Relaxed structures from a DFT study of ClF3 adsorbed on bare monoclinic HfO2(-111)

They can include metastable forms and reference structures, such as a clean host or a free molecule. Learned potentials proposed many of the starting structures, and made any amorphous part.

A slab (ClF3Hf36O72), relaxed in r2SCAN+rVV10 with the first 36 atoms held:
112
Lattice="11.8704 0 0 -4.9449 11.0328 0 0 0 30" pbc="T T F"
O 7.925 3.174 5
O 2.319 6.852 5
O -3.286 10.529 5
O 10.59 0.415 5.448
O 4.985 4.093 5.448
O -0.62 7.771 5.448
O 4.385 0.5 5.553
O -1.22 4.177 5.553
O 5.045 7.855 5.553
O 8.164 0.628 5.949
Hf 9.442 2.306 5.904
O 2.559 4.306 5.949
Hf 3.837 5.984 5.904
O -3.046 7.983 5.949
Hf -1.768 9.662 5.904
O 1.771 1.988 6.135
O 8.036 5.665 6.135
O 2.431 9.343 6.135
Hf 3.791 2.556 6.16
Hf -1.815 6.234 6.16
Hf 4.451 9.911 6.16
Hf 6.25 0.095 6.445
Hf 0.579 0.316 6.425
Hf 0.645 3.773 6.445
Hf 6.844 3.994 6.425
Hf 6.91 7.45 6.445
Hf 1.239 7.671 6.425
O 5.826 2.099 6.943
O 0.221 5.776 6.943
O 6.486 9.454 6.943
O -0.571 2.208 7.154
O 5.695 5.886 7.154
O 0.089 9.564 7.154
O 8.513 3.061 7.492
O 2.908 6.738 7.492
O -2.697 10.416 7.492
O 3.738 2.889 8.128
O -1.867 6.571 8.126
O 4.392 10.249 8.136
O 6.647 0.185 8.505
O 1.026 3.857 8.495
O 7.297 7.53 8.498
O 0.222 0.269 8.734
O 6.497 3.932 8.74
O 0.891 7.626 8.731
Hf 5.485 2.019 9.03
Hf -0.118 5.706 9.028
Hf 6.14 9.381 9.042
O 4.212 0.433 9.182
O -1.394 4.112 9.205
O 4.876 7.778 9.189
Hf -0.289 2.244 9.291
Hf 5.981 5.91 9.271
Hf 0.375 9.603 9.272
Hf 8.547 3.531 9.505
Hf 2.938 7.216 9.495
Hf -2.676 10.901 9.493
O 9.636 1.671 9.585
O 4.038 5.339 9.559
O -1.564 9.032 9.574
Hf 2.764 3.755 9.731
Hf -2.839 7.442 9.728
Hf 8.397 0.06 9.773
O 1.754 1.844 10.041
O 8.045 5.505 10.046
O 2.42 9.197 10.069
O 7.213 1.912 10.306
O 1.61 5.59 10.266
O -3.987 9.286 10.266
O 4.507 2.874 10.641
O -1.084 6.58 10.631
O 5.174 10.213 10.655
O -0.283 2.724 11.3
O 6.008 6.372 11.274
O 0.398 10.11 11.275
O 3.231 7.198 11.581
O -2.389 10.928 11.607
O 8.845 3.549 11.676
O 2.425 3.69 11.821
O -3.182 7.384 11.806
O 8.081 0.02 11.895
Hf 1.379 1.789 12.338
Hf 7.555 2.019 12.323
Hf 7.685 5.471 12.337
Hf 2.018 5.69 12.313
Hf 2.061 9.147 12.345
Hf -3.602 9.373 12.318
Hf 4.438 3.229 12.608
O 6.466 3.798 12.593
Hf -1.141 6.969 12.59
O 0.892 7.489 12.604
O 0.215 0.1 12.656
Hf 5.144 10.457 12.705
O 5.686 1.491 12.846
O 0.102 5.207 12.836
O 6.364 8.775 12.797
Hf -1.153 3.611 12.919
Hf 5.065 7.096 12.869
Hf -0.545 10.839 12.866
O 3.867 5.266 13.23
O -1.732 8.979 13.212
O 9.501 1.585 13.306
O 3.258 1.685 13.307
O -2.322 5.46 13.284
O 3.905 8.91 13.285
O 0.364 2.66 13.762
O 6.603 6.255 13.768
O 0.983 9.975 13.762
F 5.144 10.681 14.896
F 9.769 3.39 14.987
Cl 9.904 1.549 15.168
F 10.251 1.611 16.86

A slab (ClF3Hf36O72), relaxed in r2SCAN+rVV10 with the first 36 atoms held:
112
Lattice="11.8704 0 0 -4.9449 11.0328 0 0 0 30" pbc="T T F"
O 7.925 3.174 5
O 2.319 6.852 5
O -3.286 10.529 5
O 10.59 0.415 5.448
O 4.985 4.093 5.448
O -0.62 7.771 5.448
O 4.385 0.5 5.553
O -1.22 4.177 5.553
O 5.045 7.855 5.553
O 8.164 0.628 5.949
Hf 9.442 2.306 5.904
O 2.559 4.306 5.949
Hf 3.837 5.984 5.904
O -3.046 7.983 5.949
Hf -1.768 9.662 5.904
O 1.771 1.988 6.135
O 8.036 5.665 6.135
O 2.431 9.343 6.135
Hf 3.791 2.556 6.16
Hf -1.815 6.234 6.16
Hf 4.451 9.911 6.16
Hf 6.25 0.095 6.445
Hf 0.579 0.316 6.425
Hf 0.645 3.773 6.445
Hf 6.844 3.994 6.425
Hf 6.91 7.45 6.445
Hf 1.239 7.671 6.425
O 5.826 2.099 6.943
O 0.221 5.776 6.943
O 6.486 9.454 6.943
O -0.571 2.208 7.154
O 5.695 5.886 7.154
O 0.089 9.564 7.154
O 8.513 3.061 7.492
O 2.908 6.738 7.492
O -2.697 10.416 7.492
O 3.727 2.864 8.132
O -1.871 6.586 8.132
O 4.401 10.251 8.119
O 6.627 0.18 8.493
O 1.025 3.851 8.494
O 7.304 7.534 8.504
O 0.223 0.262 8.723
O 6.497 3.937 8.733
O 0.886 7.615 8.732
Hf 5.482 2.015 9.029
Hf -0.131 5.705 9.024
Hf 6.168 9.379 9.044
O -1.398 4.106 9.195
O 4.889 7.776 9.202
O 4.221 0.424 9.262
Hf -0.297 2.232 9.257
Hf 5.987 5.914 9.271
Hf 0.382 9.587 9.286
Hf 8.534 3.539 9.502
O 4.034 5.335 9.543
Hf 2.946 7.203 9.481
Hf -2.676 10.87 9.527
O 9.633 1.676 9.573
O -1.556 9.034 9.592
Hf 8.369 0.077 9.72
Hf 2.76 3.754 9.725
Hf -2.849 7.461 9.773
O 1.742 1.819 10.044
O 2.453 9.179 10.012
O 8.044 5.52 10.05
O 7.199 1.909 10.29
O 1.616 5.59 10.268
O -3.96 9.308 10.282
O 4.536 2.924 10.633
O -1.093 6.561 10.631
O 5.131 10.233 10.601
O -0.283 2.729 11.276
O 5.986 6.318 11.279
O 0.443 9.973 11.303
O 8.783 3.542 11.627
O 3.244 7.221 11.602
O 2.43 3.654 11.801
O -2.349 11.018 11.811
O 3.071 11.022 11.818
O -3.192 7.369 11.861
Hf 1.311 1.789 12.296
Hf 7.56 1.977 12.341
Hf 7.691 5.475 12.342
Hf 2.007 5.653 12.317
Hf 2.144 9.06 12.289
O 0.135 0.142 12.437
Hf -3.574 9.382 12.505
Hf 4.5 3.307 12.578
Hf -1.107 6.857 12.594
O 0.923 7.415 12.637
O 6.319 8.812 12.643
Hf 5.108 10.563 12.567
O 6.478 3.788 12.655
O 0.107 5.096 12.822
O 5.556 1.481 12.871
Hf -1.24 3.458 12.876
Hf 5.101 7.168 12.851
Hf -0.42 10.655 12.975
O -1.539 8.832 13.103
O 9.416 1.605 13.222
O 3.877 5.255 13.21
O -2.33 5.328 13.324
O 3.955 9.008 13.322
F 3.135 1.992 13.511
O 0.269 2.555 13.767
O 6.613 6.302 13.766
O 1.158 9.888 13.783
F -3.697 9.674 14.49
O -1.36 10.958 15.041
Cl -1.898 9.819 15.884
F -0.715 9.593 17.047

A slab (ClF3Hf36O72), relaxed in r2SCAN+rVV10 with the first 36 atoms held:
112
Lattice="11.8704 0 0 -4.9449 11.0328 0 0 0 30" pbc="T T F"
O 7.925 3.174 5
O 2.319 6.852 5
O -3.286 10.529 5
O 10.59 0.415 5.448
O 4.985 4.093 5.448
O -0.62 7.771 5.448
O 4.385 0.5 5.553
O -1.22 4.177 5.553
O 5.045 7.855 5.553
O 8.164 0.628 5.949
Hf 9.442 2.306 5.904
O 2.559 4.306 5.949
Hf 3.837 5.984 5.904
O -3.046 7.983 5.949
Hf -1.768 9.662 5.904
O 1.771 1.988 6.135
O 8.036 5.665 6.135
O 2.431 9.343 6.135
Hf 3.791 2.556 6.16
Hf -1.815 6.234 6.16
Hf 4.451 9.911 6.16
Hf 6.25 0.095 6.445
Hf 0.579 0.316 6.425
Hf 0.645 3.773 6.445
Hf 6.844 3.994 6.425
Hf 6.91 7.45 6.445
Hf 1.239 7.671 6.425
O 5.826 2.099 6.943
O 0.221 5.776 6.943
O 6.486 9.454 6.943
O -0.571 2.208 7.154
O 5.695 5.886 7.154
O 0.089 9.564 7.154
O 8.513 3.061 7.492
O 2.908 6.738 7.492
O -2.697 10.416 7.492
O 3.735 2.876 8.131
O -1.875 6.584 8.143
O 4.389 10.245 8.114
O 6.619 0.183 8.49
O 1.038 3.838 8.502
O 7.305 7.517 8.502
O 0.234 0.261 8.733
O 6.509 3.96 8.731
O 0.886 7.621 8.732
Hf 5.482 2.023 9.028
Hf -0.125 5.703 9.029
Hf 6.162 9.373 9.038
O -1.382 4.105 9.177
O 4.882 7.784 9.213
O 4.214 0.43 9.26
Hf -0.281 2.224 9.273
Hf 5.983 5.922 9.276
Hf 0.379 9.6 9.287
Hf 8.549 3.56 9.488
O 4.027 5.348 9.546
Hf 2.933 7.22 9.485
Hf -2.679 10.839 9.53
O 9.642 1.685 9.556
O -1.551 9.016 9.577
Hf 8.368 0.092 9.703
Hf 2.769 3.756 9.73
Hf -2.83 7.452 9.798
O 2.414 9.199 10.042
O 1.797 1.787 10.086
O 8.042 5.547 10.107
O 7.219 1.931 10.256
O 1.618 5.604 10.267
O -3.987 9.263 10.262
O 4.548 2.933 10.633
O 5.125 10.267 10.577
O -1.082 6.524 10.656
O -0.237 2.716 11.269
O 5.965 6.306 11.296
O 0.377 10.048 11.312
O 8.848 3.535 11.572
O 3.222 7.24 11.601
O 8.018 0.02 11.806
O 2.436 3.693 11.807
O -2.354 10.803 11.796
O -3.057 7.444 11.959
Hf 1.426 1.762 12.336
Hf 7.645 2.036 12.297
Hf 2.029 5.676 12.313
Hf 2.051 9.133 12.334
Hf 7.668 5.488 12.367
O 0.117 0.152 12.455
O 6.21 8.813 12.52
Hf -3.749 9.385 12.52
Hf 5.056 10.579 12.546
Hf 4.478 3.308 12.589
O 6.534 3.823 12.698
Hf -1.067 6.695 12.658
O 0.905 7.426 12.693
O 5.726 1.552 12.789
O 0.13 5.056 12.799
Hf -1.194 3.379 12.869
Hf 5.041 7.163 12.851
Hf -0.437 11.013 12.898
O 9.466 1.6 13.223
O 3.87 5.289 13.233
O 3.31 1.79 13.281
O -2.332 5.217 13.301
O 3.895 9.04 13.332
O -1.431 8.841 13.466
O 0.345 2.542 13.771
O 6.613 6.384 13.762
O 1.071 10.046 13.759
F -3.761 9.485 14.452
F -1.038 7.024 14.956
Cl -1.161 8.836 15.038
F -1.274 10.651 14.984

A slab (ClF3Hf36O72), relaxed in r2SCAN+rVV10 with the first 36 atoms held:
112
Lattice="11.8704 0 0 -4.9449 11.0328 0 0 0 30" pbc="T T F"
O 7.925 3.174 5
O 2.319 6.852 5
O -3.286 10.529 5
O 10.59 0.415 5.448
O 4.985 4.093 5.448
O -0.62 7.771 5.448
O 4.385 0.5 5.553
O -1.22 4.177 5.553
O 5.045 7.855 5.553
O 8.164 0.628 5.949
Hf 9.442 2.306 5.904
O 2.559 4.306 5.949
Hf 3.837 5.984 5.904
O -3.046 7.983 5.949
Hf -1.768 9.662 5.904
O 1.771 1.988 6.135
O 8.036 5.665 6.135
O 2.431 9.343 6.135
Hf 3.791 2.556 6.16
Hf -1.815 6.234 6.16
Hf 4.451 9.911 6.16
Hf 6.25 0.095 6.445
Hf 0.579 0.316 6.425
Hf 0.645 3.773 6.445
Hf 6.844 3.994 6.425
Hf 6.91 7.45 6.445
Hf 1.239 7.671 6.425
O 5.826 2.099 6.943
O 0.221 5.776 6.943
O 6.486 9.454 6.943
O -0.571 2.208 7.154
O 5.695 5.886 7.154
O 0.089 9.564 7.154
O 8.513 3.061 7.492
O 2.908 6.738 7.492
O -2.697 10.416 7.492
O 3.734 2.871 8.131
O -1.873 6.578 8.134
O 4.39 10.247 8.119
O 6.623 0.185 8.494
O 1.038 3.841 8.498
O 7.298 7.524 8.497
O 0.232 0.262 8.731
O 6.502 3.949 8.729
O 0.884 7.621 8.733
Hf 5.485 2.021 9.03
Hf -0.114 5.696 9.013
Hf 6.154 9.378 9.037
O -1.381 4.105 9.187
O 4.883 7.783 9.217
O 4.213 0.426 9.255
Hf -0.284 2.225 9.275
Hf 5.979 5.915 9.274
Hf 0.378 9.6 9.297
Hf 8.547 3.553 9.491
O 4.028 5.345 9.549
Hf 2.932 7.222 9.489
Hf -2.677 10.849 9.529
O 9.64 1.683 9.563
O -1.557 9.014 9.586
Hf 8.366 0.086 9.719
Hf 2.77 3.753 9.731
Hf -2.852 7.449 9.767
O 2.422 9.197 10.037
O 1.786 1.795 10.079
O 8.037 5.534 10.073
O 7.223 1.931 10.268
O 1.617 5.604 10.262
O -3.992 9.27 10.266
O 4.546 2.924 10.631
O -1.089 6.53 10.625
O 5.142 10.273 10.594
O -0.254 2.693 11.279
O 5.972 6.301 11.294
O 0.397 10.048 11.316
O 8.839 3.565 11.6
O 3.22 7.238 11.605
O 8.021 0.011 11.821
O 2.43 3.69 11.801
O -2.379 10.836 11.77
O -3.125 7.394 11.896
Hf 1.422 1.758 12.339
Hf 7.635 2.028 12.312
Hf 2.03 5.67 12.311
Hf 7.676 5.479 12.366
Hf 2.049 9.132 12.356
Hf -3.705 9.357 12.478
O 0.144 0.124 12.553
Hf 4.478 3.285 12.591
Hf -1.075 6.755 12.569
O 6.241 8.807 12.561
Hf 5.072 10.572 12.565
O 6.524 3.805 12.699
O 0.906 7.42 12.697
O 5.72 1.511 12.812
O 0.117 5.08 12.773
Hf -1.188 3.407 12.874
Hf 5.051 7.15 12.852
Hf -0.458 10.955 12.931
F -1.43 8.79 13.12
O 9.467 1.606 13.224
O 3.87 5.279 13.23
O 3.299 1.784 13.267
O -2.313 5.3 13.334
O 3.908 9.036 13.338
O 0.344 2.567 13.774
O 6.606 6.353 13.767
O 1.035 9.988 13.793
F -3.584 9.278 14.458
O -1.449 10.874 14.998
Cl -1.687 9.624 15.82
F -0.408 9.54 16.885

A slab (ClF3Hf36O72), relaxed in r2SCAN+rVV10 with the first 36 atoms held:
112
Lattice="11.8704 0 0 -4.9449 11.0328 0 0 0 30" pbc="T T F"
O 7.925 3.174 5
O 2.319 6.852 5
O -3.286 10.529 5
O 10.59 0.415 5.448
O 4.985 4.093 5.448
O -0.62 7.771 5.448
O 4.385 0.5 5.553
O -1.22 4.177 5.553
O 5.045 7.855 5.553
O 8.164 0.628 5.949
Hf 9.442 2.306 5.904
O 2.559 4.306 5.949
Hf 3.837 5.984 5.904
O -3.046 7.983 5.949
Hf -1.768 9.662 5.904
O 1.771 1.988 6.135
O 8.036 5.665 6.135
O 2.431 9.343 6.135
Hf 3.791 2.556 6.16
Hf -1.815 6.234 6.16
Hf 4.451 9.911 6.16
Hf 6.25 0.095 6.445
Hf 0.579 0.316 6.425
Hf 0.645 3.773 6.445
Hf 6.844 3.994 6.425
Hf 6.91 7.45 6.445
Hf 1.239 7.671 6.425
O 5.826 2.099 6.943
O 0.221 5.776 6.943
O 6.486 9.454 6.943
O -0.571 2.208 7.154
O 5.695 5.886 7.154
O 0.089 9.564 7.154
O 8.513 3.061 7.492
O 2.908 6.738 7.492
O -2.697 10.416 7.492
O 3.738 2.896 8.129
O -1.869 6.578 8.133
O 4.398 10.28 8.128
O 6.648 0.184 8.502
O 1.032 3.852 8.501
O 7.298 7.539 8.496
O 0.225 0.279 8.73
O 6.485 3.943 8.727
O 0.896 7.628 8.743
Hf 5.489 2.011 9.032
Hf -0.122 5.712 9.026
Hf 6.145 9.392 9.062
O 4.214 0.428 9.178
O -1.39 4.107 9.2
O 4.866 7.784 9.158
Hf -0.299 2.247 9.294
Hf 5.982 5.936 9.26
Hf 0.387 9.616 9.29
Hf 8.519 3.555 9.468
Hf 2.937 7.228 9.504
Hf -2.674 10.846 9.468
O 9.65 1.693 9.619
O 4.04 5.353 9.579
O -1.542 9.019 9.571
Hf 2.781 3.78 9.722
Hf 8.404 0.067 9.777
Hf -2.854 7.458 9.763
O 1.78 1.823 10.034
O 8.013 5.537 10.024
O 2.424 9.205 10.075
O 7.223 1.929 10.287
O 1.611 5.591 10.279
O -3.965 9.284 10.262
O 4.507 2.875 10.641
O -1.097 6.535 10.649
O 5.122 10.177 10.637
O 5.999 6.454 11.263
O 0.441 10.152 11.298
O -0.205 2.772 11.354
O 8.827 3.642 11.558
O 3.231 7.228 11.605
O -2.316 10.942 11.573
O 2.413 3.655 11.819
O 8.099 0.054 11.918
O -3.189 7.394 11.852
Hf 1.554 1.649 12.132
O 0.151 0.209 12.209
Hf 7.569 2.045 12.34
Hf 7.638 5.541 12.327
Hf 2.001 5.658 12.331
Hf 2.086 9.146 12.351
Hf -3.567 9.421 12.449
Hf 4.466 3.246 12.606
O 6.473 3.838 12.557
Hf -1.105 6.908 12.602
O 0.91 7.441 12.605
Hf -1.386 3.565 12.749
Hf 5.163 10.576 12.716
O 6.369 8.861 12.802
O 5.702 1.51 12.92
Hf 5.054 7.194 12.855
Hf -0.527 10.8 12.926
O 0.127 5.07 12.964
O -1.528 8.863 13.044
O 3.862 5.268 13.211
O 3.262 1.711 13.291
O 9.401 1.894 13.304
O -2.358 5.375 13.298
O 3.924 8.992 13.322
O 6.569 6.309 13.767
O 1.019 9.949 13.79
O 0.241 2.371 13.969
F -3.146 10.506 14.096
F 5.802 11.004 14.626
Cl 0.081 1.621 15.317
F 0.939 2.675 16.31
